Relaxed crystal structures

SnPSe3 (P21/c), relaxed in PBE:
{"group": "P2_1/c", "cell": {"a": 6.964, "b": 7.871, "c": 12.028, "beta": 124.29}, "sites": [["Sn", "4e", 0.2526, 0.1257, 0.2891], ["P", "4e", 0.1229, 0.6031, 0.0686], ["Se", "4e", 0.0998, 0.1934, 0.9374], ["Se", "4e", 0.2906, 0.6956, 0.9663], ["Se", "4e", 0.377, 0.0106, 0.767]]}

RhPSe (Pca21), relaxed in PBE:
{"group": "Pca2_1", "cell": {"a": 5.846, "b": 5.899, "c": 5.824}, "sites": [["Rh", "4a", 0.0155, 0.2312, 0.99], ["P", "4a", 0.6153, 0.8745, 0.6116], ["Se", "4a", 0.3858, 0.6412, 0.3834]]}

RhPS (Pca21), relaxed in PBE:
{"group": "Pca2_1", "cell": {"a": 5.68, "b": 5.713, "c": 5.662}, "sites": [["Rh", "4a", 0.0081, 0.2421, 0.995], ["P", "4a", 0.6104, 0.8663, 0.6086], ["S", "4a", 0.39, 0.6427, 0.3898]]}

CoPS (Pca21), relaxed in PBE:
{"group": "Pca2_1", "cell": {"a": 5.413, "b": 5.433, "c": 5.402}, "sites": [["Co", "4a", 0.0038, 0.2472, 0.996], ["P", "4a", 0.6164, 0.8703, 0.6134], ["S", "4a", 0.385, 0.6366, 0.383]]}

Cu3PS4 (Pmn21), relaxed in PBE:
{"group": "Pmn2_1", "cell": {"a": 7.288, "b": 6.351, "c": 6.086}, "sites": [["Cu", "2a", 0, 0.1507, 0.003], ["Cu", "4b", 0.247, 0.325, 0.5105], ["P", "2a", 0, 0.8258, 0.5007], ["S", "2a", 0, 0.8211, 0.8465], ["S", "2a", 0, 0.1363, 0.3803], ["S", "4b", 0.2378, 0.6679, 0.3852]]}

KSnP (P63mc), relaxed in PBE:
{"group": "P6_3mc", "cell": {"a": 4.03, "c": 13.07}, "sites": [["K", "2a", 0, 0, 0], ["Sn", "2b", "1/3", "2/3", 0.2307], ["P", "2b", "2/3", "1/3", 0.3292]]}

KSnP (P63mc), relaxed in PBE:
{"group": "P6_3mc", "cell": {"a": 4.04, "c": 12.866}, "sites": [["Sn", "2a", 0, 0, 0], ["P", "2b", "1/3", "2/3", 0.0993], ["K", "2b", "2/3", "1/3", 0.2732]]}

IrPSe (Pca21), relaxed in PBE:
{"group": "Pca2_1", "cell": {"a": 5.856, "b": 5.899, "c": 5.835}, "sites": [["Ir", "4a", 0.0154, 0.2311, 0.99], ["P", "4a", 0.617, 0.8748, 0.6133], ["Se", "4a", 0.3861, 0.6403, 0.3838]]}

ScPtP (P63mc), relaxed in PBE:
{"group": "P6_3mc", "cell": {"a": 4.047, "c": 7.24}, "sites": [["Sc", "2a", 0, 0, 0], ["Pt", "2b", "1/3", "2/3", 0.235], ["P", "2b", "2/3", "1/3", 0.2741]]}

IrPS (Pca21), relaxed in PBE:
{"group": "Pca2_1", "cell": {"a": 5.689, "b": 5.711, "c": 5.676}, "sites": [["Ir", "4a", 0.0073, 0.2426, 0.995], ["P", "4a", 0.6127, 0.8667, 0.6107], ["S", "4a", 0.3902, 0.6417, 0.3894]]}
